Relaxed structures: Fd-3m MgCu2(100) on P42/nmc ZrO2(100)

3 cells of MgCu2(100) on 4 of ZrO2(100), with [001] along [010]; the film is strained by +3.6% and −0.1% in the plane and −1.5% along its normal. The learned potential PET-MAD placed the film on the substrate, for up to three pairs of terminations. DFT then relaxed up to 6 Å on each side of the interface, with the rest of the substrate held and the rest of the film rigid, and the same atoms of each slab alone.

The interface (42 Cu, 21 Mg, 88 O and 44 Zr atoms), relaxed in r2SCAN+rVV10:
195
Lattice="-7.1917 0 0 -3.5958 -10.4024 0 0 0 44.8" pbc="T T F"
O -8.991 -9.426 7.089
O -5.395 -9.426 7.089
O -8.99 -6.974 7.144
O -5.395 -6.974 7.144
O -5.395 -4.224 7.089
O -1.799 -4.224 7.089
O -5.395 -1.773 7.144
O -1.799 -1.773 7.144
Zr -7.192 -8.295 7.428
Zr -3.596 -8.295 7.428
Zr -7.192 -3.094 7.428
Zr -3.596 -3.094 7.428
Zr -8.989 -5.644 8.694
Zr -5.393 -5.644 8.694
Zr -5.393 -0.442 8.694
Zr -1.797 -0.442 8.694
O -7.19 -9.653 8.948
O -3.594 -9.653 8.948
O -7.19 -4.452 8.948
O -3.594 -4.452 8.948
O -7.193 -7.013 8.981
O -3.597 -7.013 8.981
O -7.193 -1.812 8.981
O -3.597 -1.812 8.981
O -8.992 -6.217 10.758
O -5.396 -6.217 10.758
O -5.396 -1.016 10.758
O -1.8 -1.016 10.758
O -8.989 -8.805 10.912
O -5.393 -8.805 10.912
Zr -7.189 -7.856 10.915
Zr -3.593 -7.856 10.915
O -5.393 -3.604 10.912
O -1.797 -3.604 10.912
Zr -7.189 -2.655 10.915
Zr -3.593 -2.655 10.915
O -7.192 -9.361 12.6
O -3.596 -9.361 12.6
O -7.192 -6.761 12.6
O -3.596 -6.761 12.6
Zr -5.394 -5.201 12.6
Zr -1.798 -5.201 12.6
O -7.192 -4.16 12.6
O -3.596 -4.16 12.6
O -7.192 -1.56 12.6
O -3.596 -1.56 12.6
Zr -5.394 0 12.6
Zr -1.798 0 12.6
O -8.99 -8.843 14.398
O -5.394 -8.843 14.398
Zr -7.192 -7.802 14.398
Zr -3.596 -7.802 14.398
O -8.99 -6.242 14.398
O -5.394 -6.242 14.398
O -5.394 -3.642 14.398
O -1.798 -3.642 14.398
Zr -7.192 -2.601 14.398
Zr -3.596 -2.601 14.398
O -5.394 -1.041 14.398
O -1.798 -1.041 14.398
O -7.192 -9.361 16.196
O -3.596 -9.361 16.196
O -7.192 -6.761 16.196
O -3.596 -6.761 16.196
Zr -5.394 -5.201 16.196
Zr -1.798 -5.201 16.196
O -7.192 -4.16 16.196
O -3.596 -4.16 16.196
O -7.192 -1.56 16.196
O -3.596 -1.56 16.196
Zr -5.394 0 16.196
Zr -1.798 0 16.196
O -8.99 -8.843 17.994
O -5.394 -8.843 17.994
Zr -7.192 -7.802 17.994
Zr -3.596 -7.802 17.994
O -8.99 -6.242 17.994
O -5.394 -6.242 17.994
O -5.394 -3.642 17.994
O -1.798 -3.642 17.994
Zr -7.192 -2.601 17.994
Zr -3.596 -2.601 17.994
O -5.394 -1.041 17.994
O -1.798 -1.041 17.994
O -7.192 -9.361 19.791
O -3.596 -9.361 19.791
O -7.192 -6.761 19.791
O -3.596 -6.761 19.791
Zr -5.394 -5.201 19.791
Zr -1.798 -5.201 19.791
O -7.192 -4.16 19.791
O -3.596 -4.16 19.791
O -7.192 -1.56 19.791
O -3.596 -1.56 19.791
Zr -5.394 0 19.791
Zr -1.798 0 19.791
Zr -7.203 -7.825 21.545
O -1.8 -3.624 21.538
Zr -7.207 -2.632 21.536
Zr -3.585 -2.643 21.52
O -8.992 -8.85 21.558
O -5.398 -8.815 21.578
Zr -3.593 -7.811 21.561
O -8.985 -6.227 21.615
O -5.353 -6.237 21.608
O -5.396 -3.64 21.561
O -5.422 -1.054 21.581
O -1.794 -1.013 21.576
O -3.567 -1.593 23.322
O -7.239 -9.405 23.395
O -3.587 -9.416 23.392
O -7.167 -6.785 23.377
O -3.531 -6.81 23.436
O -7.164 -4.213 23.407
O -3.617 -4.239 23.41
O -7.271 -1.595 23.372
Zr -5.409 -0.101 23.399
Zr -5.397 -5.337 23.479
Zr -1.828 -0.14 23.514
Zr -8.962 -5.373 23.624
Zr -3.604 -2.784 24.978
Zr -7.182 -2.744 25.035
O -5.406 -9.052 25.06
Zr -3.686 -8.006 25.083
Zr -7.219 -7.943 25.066
O -1.792 -3.838 25.127
O -5.396 -1.318 25.075
O -9.012 -9.063 25.229
O -5.358 -6.511 25.229
O -1.883 -1.349 25.236
O -8.837 -6.524 25.327
O -5.428 -3.901 25.276
Mg -5.358 -0.017 26.614
Mg -5.405 -5.277 26.803
Mg -1.963 -1.44 27.195
Cu -8.242 -6.26 27.486
Cu -4.453 -9.502 27.834
Cu -6.4 -8.069 27.815
Cu -2.817 -4.452 27.774
Cu -4.474 -2.478 27.797
Cu -6.694 -1.415 28.035
Mg -3.642 -7.087 28.565
Mg -7.401 -3.742 28.623
Mg -3.711 -0.03 28.935
Cu -6.46 -6.17 29.303
Cu -9.915 -9.756 29.442
Cu -8.237 -7.892 29.406
Cu -4.68 -4.43 29.361
Cu -2.805 -2.746 29.519
Cu -1.136 -0.838 29.626
Mg -1.971 -5.355 30.289
Mg -5.458 -8.701 30.371
Mg -5.549 -1.926 30.377
Cu -2.847 -7.911 31.12
Cu -4.65 -6.175 31.109
Cu -6.452 -4.49 31.148
Cu -8.245 -9.594 31.228
Cu -1.017 -2.727 31.158
Cu -2.877 -1.022 31.252
Mg -7.342 -7.034 31.986
Mg -3.74 -3.622 32.003
Mg -0.126 -0.111 32.036
Cu -6.444 -9.655 32.873
Cu -4.646 -7.921 32.873
Cu -2.848 -6.187 32.873
Cu -8.242 -4.453 32.873
Cu -6.444 -2.72 32.873
Cu -4.646 -0.986 32.873
Mg -9.14 -8.79 33.699
Mg -5.544 -5.322 33.699
Mg -1.948 -1.855 33.699
Cu -4.647 -9.654 34.563
Cu -6.443 -7.924 34.564
Cu -8.242 -6.187 34.563
Cu -2.847 -4.457 34.564
Cu -4.647 -2.719 34.563
Cu -6.443 -0.989 34.564
Mg -3.748 -7.059 35.381
Mg -7.344 -3.591 35.381
Mg -3.748 -0.124 35.381
Cu -10.048 -9.661 36.245
Cu -8.241 -7.917 36.24
Cu -6.452 -6.194 36.245
Cu -4.645 -4.45 36.24
Cu -2.856 -2.726 36.245
Cu -1.049 -0.982 36.24
Mg -5.547 -8.791 37.155
Mg -1.951 -5.324 37.155
Mg -5.547 -1.856 37.155
Cu -8.21 -9.706 37.803
Cu -2.881 -7.872 37.807
Cu -4.614 -6.239 37.803
Cu -6.477 -4.404 37.807
Cu -1.018 -2.771 37.803
Cu -2.881 -0.937 37.807

The strained slab of Fd-3m MgCu2(100) alone (42 Cu and 21 Mg atoms), relaxed in r2SCAN+rVV10:
63
Lattice="-7.1917 0 0 -3.5958 -10.4024 0 0 0 24" pbc="T T F"
Mg -9.126 -8.782 6.612
Mg -5.532 -5.324 6.612
Mg -1.935 -1.851 6.613
Cu -4.632 -9.607 7.371
Cu -6.43 -7.959 7.37
Cu -8.228 -6.142 7.372
Cu -2.834 -4.493 7.371
Cu -4.633 -2.674 7.371
Cu -6.429 -1.023 7.37
Mg -3.732 -7.052 8.236
Mg -7.327 -3.584 8.232
Mg -3.734 -0.117 8.233
Cu -10.022 -9.658 9.045
Cu -8.23 -7.911 9.046
Cu -6.426 -6.193 9.046
Cu -4.636 -4.443 9.044
Cu -2.83 -2.724 9.044
Cu -1.039 -0.975 9.043
Mg -5.532 -8.786 9.906
Mg -1.933 -5.317 9.906
Mg -5.53 -1.851 9.906
Cu -8.229 -9.652 10.742
Cu -2.831 -7.919 10.744
Cu -4.632 -6.183 10.742
Cu -6.427 -4.451 10.743
Cu -1.037 -2.716 10.741
Cu -2.831 -0.984 10.742
Mg -7.328 -7.052 11.586
Mg -3.732 -3.584 11.585
Mg -0.136 -0.117 11.585
Cu -6.429 -9.651 12.442
Cu -4.631 -7.917 12.442
Cu -2.833 -6.184 12.442
Cu -8.227 -4.45 12.442
Cu -6.429 -2.716 12.442
Cu -4.631 -0.983 12.442
Mg -9.125 -8.786 13.268
Mg -5.53 -5.319 13.268
Mg -1.934 -1.851 13.268
Cu -4.632 -9.65 14.132
Cu -6.428 -7.921 14.133
Cu -8.228 -6.183 14.132
Cu -2.833 -4.453 14.133
Cu -4.632 -2.716 14.132
Cu -6.428 -0.986 14.133
Mg -3.733 -7.055 14.95
Mg -7.329 -3.588 14.95
Mg -3.733 -0.12 14.95
Cu -10.033 -9.658 15.814
Cu -8.226 -7.914 15.809
Cu -6.437 -6.19 15.814
Cu -4.63 -4.446 15.809
Cu -2.841 -2.723 15.814
Cu -1.034 -0.979 15.809
Mg -5.532 -8.788 16.724
Mg -1.936 -5.32 16.724
Mg -5.532 -1.853 16.724
Cu -8.195 -9.703 17.372
Cu -2.867 -7.868 17.376
Cu -4.599 -6.235 17.372
Cu -6.463 -4.401 17.376
Cu -1.003 -2.768 17.372
Cu -2.867 -0.933 17.376

The interface (42 Cu, 21 Mg, 88 O and 44 Zr atoms), relaxed in r2SCAN+rVV10:
195
Lattice="-7.1917 0 0 -3.5958 -10.4024 0 0 0 44.8" pbc="T T F"
O -8.991 -9.426 7.056
O -5.395 -9.426 7.056
O -8.99 -6.974 7.111
O -5.395 -6.974 7.111
O -5.395 -4.224 7.056
O -1.799 -4.224 7.056
O -5.395 -1.773 7.111
O -1.799 -1.773 7.111
Zr -7.192 -8.295 7.396
Zr -3.596 -8.295 7.396
Zr -7.192 -3.094 7.396
Zr -3.596 -3.094 7.396
Zr -8.989 -5.644 8.661
Zr -5.393 -5.644 8.661
Zr -5.393 -0.442 8.661
Zr -1.797 -0.442 8.661
O -7.19 -9.653 8.915
O -3.594 -9.653 8.915
O -7.193 -7.013 8.948
O -3.597 -7.013 8.948
O -7.19 -4.452 8.915
O -3.594 -4.452 8.915
O -7.193 -1.812 8.948
O -3.597 -1.812 8.948
O -8.992 -6.217 10.725
O -5.396 -6.217 10.725
O -5.396 -1.016 10.725
O -1.8 -1.016 10.725
O -8.989 -8.805 10.879
O -5.393 -8.805 10.879
Zr -7.189 -7.856 10.882
Zr -3.593 -7.856 10.882
O -5.393 -3.604 10.879
O -1.797 -3.604 10.879
Zr -7.189 -2.655 10.882
Zr -3.593 -2.655 10.882
O -7.192 -9.361 12.567
O -3.596 -9.361 12.567
O -7.192 -6.761 12.567
O -3.596 -6.761 12.567
Zr -5.394 -5.201 12.567
Zr -1.798 -5.201 12.567
O -7.192 -4.16 12.567
O -3.596 -4.16 12.567
O -7.192 -1.56 12.567
O -3.596 -1.56 12.567
Zr -5.394 0 12.567
Zr -1.798 0 12.567
O -8.99 -8.843 14.365
O -5.394 -8.843 14.365
Zr -7.192 -7.802 14.365
Zr -3.596 -7.802 14.365
O -8.99 -6.242 14.365
O -5.394 -6.242 14.365
O -5.394 -3.642 14.365
O -1.798 -3.642 14.365
Zr -7.192 -2.601 14.365
Zr -3.596 -2.601 14.365
O -5.394 -1.041 14.365
O -1.798 -1.041 14.365
O -7.192 -9.361 16.163
O -3.596 -9.361 16.163
O -7.192 -6.761 16.163
O -3.596 -6.761 16.163
Zr -5.394 -5.201 16.163
Zr -1.798 -5.201 16.163
O -7.192 -4.16 16.163
O -3.596 -4.16 16.163
O -7.192 -1.56 16.163
O -3.596 -1.56 16.163
Zr -5.394 0 16.163
Zr -1.798 0 16.163
O -8.99 -8.843 17.961
O -5.394 -8.843 17.961
Zr -7.192 -7.802 17.961
Zr -3.596 -7.802 17.961
O -8.99 -6.242 17.961
O -5.394 -6.242 17.961
O -5.394 -3.642 17.961
O -1.798 -3.642 17.961
Zr -7.192 -2.601 17.961
Zr -3.596 -2.601 17.961
O -5.394 -1.041 17.961
O -1.798 -1.041 17.961
O -7.192 -9.361 19.759
O -3.596 -9.361 19.759
O -7.192 -6.761 19.759
O -3.596 -6.761 19.759
Zr -5.394 -5.201 19.759
Zr -1.798 -5.201 19.759
O -7.192 -4.16 19.759
O -3.596 -4.16 19.759
O -7.192 -1.56 19.759
O -3.596 -1.56 19.759
Zr -5.394 0 19.759
Zr -1.798 0 19.759
O -8.983 -8.822 21.494
O -5.388 -8.822 21.533
Zr -7.185 -7.83 21.498
Zr -3.593 -7.845 21.486
O -5.4 -3.605 21.501
O -1.81 -3.633 21.547
Zr -7.207 -2.613 21.516
Zr -3.599 -2.63 21.491
O -8.947 -6.228 21.562
O -5.397 -6.221 21.555
O -5.446 -1.024 21.599
O -1.777 -1.011 21.561
O -3.58 -6.796 23.291
O -3.561 -1.57 23.31
O -7.218 -9.436 23.356
O -3.547 -9.431 23.385
O -7.128 -6.791 23.354
O -7.175 -4.221 23.367
O -3.639 -4.223 23.357
O -7.309 -1.623 23.4
Zr -5.394 -5.391 23.483
Zr -8.988 -5.348 23.468
Zr -5.382 -0.156 23.505
Zr -1.81 -0.189 23.561
Zr -3.623 -2.805 24.93
Zr -7.209 -8.007 24.978
Zr -3.546 -7.992 24.956
Zr -7.215 -2.822 25.026
O -5.369 -9.097 25.091
O -8.985 -6.587 25.124
O -1.822 -3.918 25.125
O -5.431 -1.428 25.11
O -5.217 -6.536 25.213
O -8.94 -9.103 25.285
O -5.469 -3.971 25.26
O -1.918 -1.403 25.314
Mg -5.275 -5.309 26.87
Cu -6.317 -0.803 27.027
Cu -8.232 -6.136 27.053
Cu -4.538 -9.405 27.15
Cu -2.631 -4.154 27.166
Cu -4.514 -2.665 27.432
Mg -1.964 -1.465 27.442
Cu -6.421 -7.666 27.466
Mg -8.983 -8.721 27.73
Cu -2.759 -5.974 28.742
Cu -8.031 -4.345 28.707
Cu -6.515 -2.493 28.682
Cu -6.337 -9.54 28.812
Cu -4.439 -7.711 28.767
Cu -4.594 -0.785 28.818
Mg -3.674 -10.363 29.514
Mg -7.244 -6.764 29.637
Mg -3.592 -3.468 29.618
Cu -8.145 -9.447 30.441
Cu -2.697 -7.708 30.442
Cu -4.536 -6.003 30.443
Cu -6.301 -4.217 30.426
Cu -0.984 -2.577 30.429
Cu -2.739 -0.839 30.436
Mg -5.429 -8.591 31.255
Mg -1.835 -5.128 31.3
Mg -5.452 -1.67 31.256
Cu -9.928 -9.463 32.128
Cu -8.13 -7.729 32.128
Cu -6.332 -5.995 32.128
Cu -4.534 -4.261 32.128
Cu -2.736 -2.528 32.128
Cu -0.939 -0.794 32.128
Mg -7.232 -10.331 32.958
Mg -3.637 -6.863 32.958
Mg -7.232 -3.396 32.958
Cu -4.533 -9.459 33.81
Cu -6.329 -7.735 33.807
Cu -8.129 -5.992 33.81
Cu -2.733 -4.268 33.807
Cu -4.533 -2.524 33.81
Cu -6.329 -0.801 33.807
Mg -9.03 -8.598 34.647
Mg -5.434 -5.131 34.647
Mg -1.838 -1.663 34.647
Cu -6.329 -9.468 35.508
Cu -4.539 -7.724 35.512
Cu -2.733 -6 35.508
Cu -8.134 -4.256 35.512
Cu -6.329 -2.533 35.508
Cu -4.539 -0.789 35.512
Mg -3.638 -10.332 36.33
Mg -7.234 -6.865 36.33
Mg -3.638 -3.397 36.33
Cu -8.125 -9.429 37.185
Cu -2.737 -7.758 37.185
Cu -4.53 -5.962 37.185
Cu -6.333 -4.291 37.185
Cu -0.934 -2.494 37.185
Cu -2.737 -0.823 37.185
Mg -5.435 -8.596 37.931
Mg -1.839 -5.129 37.931
Mg -5.435 -1.661 37.931

The strained slab of Fd-3m MgCu2(100) alone (42 Cu and 21 Mg atoms), relaxed in r2SCAN+rVV10:
63
Lattice="-7.1917 0 0 -3.5958 -10.4024 0 0 0 24" pbc="T T F"
Cu -4.473 -9.416 6.633
Cu -6.336 -7.585 6.633
Cu -8.069 -5.949 6.633
Cu -2.74 -4.117 6.633
Cu -4.473 -2.481 6.633
Cu -6.336 -0.65 6.633
Mg -9.001 -8.501 7.227
Mg -5.405 -5.033 7.227
Mg -1.81 -1.566 7.227
Cu -6.311 -9.377 8.189
Cu -4.5 -7.625 8.189
Cu -2.715 -5.909 8.189
Cu -8.096 -4.157 8.189
Cu -6.311 -2.442 8.189
Cu -4.5 -0.69 8.189
Mg -3.607 -10.235 9.053
Mg -7.203 -6.768 9.053
Mg -3.607 -3.3 9.053
Cu -8.106 -9.366 9.867
Cu -2.704 -7.635 9.867
Cu -4.51 -5.899 9.867
Cu -6.299 -4.168 9.867
Cu -0.914 -2.431 9.867
Cu -2.704 -0.7 9.867
Mg -5.404 -8.501 10.72
Mg -1.809 -5.034 10.72
Mg -5.404 -1.567 10.72
Cu -9.899 -9.367 11.569
Cu -8.101 -7.633 11.569
Cu -6.303 -5.9 11.569
Cu -4.505 -4.166 11.569
Cu -2.708 -2.432 11.569
Cu -0.91 -0.698 11.569
Mg -7.204 -10.235 12.399
Mg -3.608 -6.768 12.399
Mg -7.204 -3.3 12.399
Cu -6.3 -7.64 13.248
Cu -2.704 -4.172 13.248
Cu -6.3 -0.705 13.248
Cu -4.505 -9.364 13.251
Cu -8.1 -5.896 13.251
Cu -4.505 -2.429 13.251
Mg -9.001 -8.502 14.087
Mg -5.405 -5.035 14.087
Mg -1.81 -1.568 14.087
Cu -6.301 -9.372 14.948
Cu -2.705 -5.904 14.948
Cu -6.301 -2.437 14.948
Cu -4.51 -7.628 14.953
Cu -8.106 -4.161 14.953
Cu -4.51 -0.693 14.953
Mg -3.609 -10.236 15.771
Mg -7.205 -6.769 15.771
Mg -3.609 -3.302 15.771
Cu -8.097 -9.334 16.625
Cu -2.708 -7.662 16.625
Cu -4.501 -5.866 16.625
Cu -6.304 -4.195 16.625
Cu -0.905 -2.399 16.625
Cu -2.708 -0.727 16.625
Mg -5.406 -8.501 17.371
Mg -1.81 -5.033 17.371
Mg -5.406 -1.566 17.371
